Relaxed surfaces of Y3ZrN4 (R-3m)

Miller indices refer to the conventional cell with roughly a = 3.4 Å, c = 33.3 Å. A slab's termination, or an adsorbate's site, needn't be the most stable one. Unless it was free, the lattice is the bulk crystal's, which may come from another functional.

A (01-18) slab (20 N, 15 Y and 5 Zr atoms), relaxed in r2SCAN:
40
Lattice="3.3883 0 0 0 13.6231 0 0 0 25.072" pbc="T T F"
N 0 0.086 7.715
Y 1.694 1.857 7.718
Y 1.694 12.021 7.73
N 0 3.608 7.759
Y 1.694 5.282 7.801
N 0 10.137 7.799
N 0 7.056 7.916
Zr 1.694 8.614 7.989
Y 0 0.154 10.1
N 1.694 1.876 10.057
Y 0 3.582 10.145
N 1.694 8.553 10.086
N 1.694 12.03 10.056
N 1.694 5.356 10.161
Zr 0 6.906 10.217
Y 0 10.36 10.176
N 0 0.183 12.517
Y 1.694 1.898 12.522
Zr 1.694 5.266 12.536
N 0 6.867 12.491
Y 1.694 8.633 12.55
Y 1.694 12.077 12.536
N 0 3.664 12.581
N 0 10.348 12.555
Y 0 0.171 14.896
Zr 0 3.625 14.855
N 1.694 5.175 14.911
Y 0 6.949 14.927
N 1.694 1.978 14.986
N 1.694 8.655 15.015
Y 0 10.377 14.972
N 1.694 12.124 15.016
Zr 1.694 1.917 17.083
N 0 3.475 17.156
N 0 0.394 17.273
Y 1.694 5.249 17.271
N 0 6.923 17.313
Y 1.694 12.133 17.342
Y 1.694 8.674 17.354
N 0 10.445 17.357

A (0 1 -1 11) slab (20 N, 15 Y and 5 Zr atoms), relaxed in r2SCAN with the first 15 atoms held:
40
Lattice="3.3883 0 0 1.6942 15.4959 0 0 0 25.5215" pbc="T T F"
Y 1.694 10.738 10.869
N 3.388 12.496 11.207
Zr 1.694 14.075 11.371
N 1.694 0.159 11.536
Y 3.388 1.917 11.873
N 1.694 3.596 12.134
Y 3.388 5.309 12.427
N 1.694 7.021 12.721
Y 3.388 8.7 12.981
N 1.694 10.458 13.318
Zr 3.388 12.038 13.483
N 1.694 13.618 13.648
Y 3.388 15.376 13.985
N 3.388 1.559 14.246
Y 1.694 3.271 14.539
Y 3.388 6.278 7.633
N 1.694 7.748 7.914
Y 3.388 9.536 8.235
N 1.694 11.147 8.519
Y 3.388 12.821 8.829
N 1.694 14.525 9.139
Zr 1.694 0.539 9.447
N 3.388 2.085 9.535
Y 1.694 3.841 9.692
N 3.388 5.641 9.847
Y 1.694 7.349 10.304
N 3.388 9.076 10.536
N 3.388 4.98 14.844
Y 1.694 6.635 15.046
N 3.388 8.439 15.388
Zr 1.694 10.098 15.685
N 3.388 11.638 15.681
Y 1.694 13.374 16.056
N 3.388 14.997 16.315
Y 3.388 1.23 16.625
N 1.694 2.915 16.879
Y 3.388 4.631 17.187
N 1.694 6.348 17.372
Zr 3.388 8.056 17.484
N 1.694 9.295 17.595

A (01-15) slab (32 N, 24 Y and 8 Zr atoms), relaxed in r2SCAN:
64
Lattice="6.7766 0 0 1.6942 12.1769 0 0 0 26.0492" pbc="T T F"
Y 1.693 11.679 7.511
N 3.224 10.233 8.009
N 6.94 10.232 8.007
Y 5.082 8.872 8.248
Y 1.694 8.598 8.372
N 3.409 6.925 8.798
N 6.756 6.925 8.801
Zr 1.693 5.456 9.276
Zr 5.083 5.535 9.261
N 3.379 3.966 9.481
N 6.785 3.988 9.506
N 6.776 0.5 9.633
Y 1.719 2.238 9.686
Y 5.057 2.261 9.67
N 3.393 0.634 10.059
Y 3.425 11.038 10.206
Y 6.739 11.044 10.205
N 5.083 9.318 10.55
N 1.695 9.257 10.672
Y 3.399 7.676 11.055
Y 6.766 7.678 11.056
N 1.695 5.875 11.318
N 5.082 5.898 11.337
Zr 3.39 4.286 11.77
Zr 6.774 4.274 11.758
N 1.683 2.728 11.994
N 5.094 2.739 11.994
Y 3.388 1.012 12.321
Y 6.778 1.022 12.338
N 3.37 11.507 12.653
N 6.795 11.508 12.652
Y 1.694 9.821 12.996
Y 5.083 9.819 13.054
N 3.407 8.132 13.396
N 6.758 8.132 13.397
Y 5.081 6.441 13.711
Y 1.695 6.451 13.728
N 3.399 4.735 14.055
N 6.765 4.724 14.056
Zr 1.692 3.177 14.28
Zr 5.085 3.188 14.291
N 3.387 1.588 14.731
N 6.777 1.564 14.712
Y 3.378 11.964 14.994
Y 6.787 11.962 14.993
N 5.082 10.383 15.377
N 1.694 10.322 15.5
Y 3.352 8.602 15.843
Y 6.814 8.596 15.844
N 1.689 6.829 15.99
Y 3.364 5.225 16.363
Y 6.802 5.202 16.379
N 5.083 6.963 16.416
N 5.074 3.475 16.543
N 1.703 3.497 16.568
Zr 6.776 1.928 16.788
Zr 3.39 2.007 16.773
N 5.104 0.538 17.248
N 1.674 0.538 17.251
Y 5.082 11.042 17.678
Y 1.694 10.768 17.801
N 3.552 9.407 18.04
N 6.614 9.408 18.043
Y 5.084 7.961 18.538
